Relaxed crystal structures

Sc4GaS2 (Cmcm), relaxed in r2SCAN+rVV10:
{"group": "Cmcm", "cell": {"a": 3.624, "b": 12.113, "c": 12.382}, "sites": [["Sc", "4a", 0, 0, 0], ["Sc", "4c", 0, 0.4347, 0.25], ["Sc", "8f", 0, 0.2702, 0.6216], ["Ga", "4c", 0, 0.1062, 0.25], ["S", "8f", 0, 0.3642, 0.059]]}

Y4SbS2 (Cmcm), relaxed in r2SCAN+rVV10:
{"group": "Cmcm", "cell": {"a": 4.043, "b": 12.837, "c": 13.24}, "sites": [["Y", "4a", 0, 0, 0], ["Y", "4c", 0, 0.434, 0.25], ["Y", "8f", 0, 0.2653, 0.6153], ["Sb", "4c", 0, 0.1104, 0.25], ["S", "8f", 0, 0.3675, 0.0596]]}

Sc4TeS2 (Cmcm), relaxed in PBEsol:
{"group": "Cmcm", "cell": {"a": 3.705, "b": 11.984, "c": 12.402}, "sites": [["Sc", "4a", 0, 0, 0], ["Sc", "4c", 0, 0.4223, 0.25], ["Sc", "8f", 0, 0.2673, 0.6148], ["Te", "4c", 0, 0.1046, 0.25], ["S", "8f", 0, 0.3653, 0.0597]]}
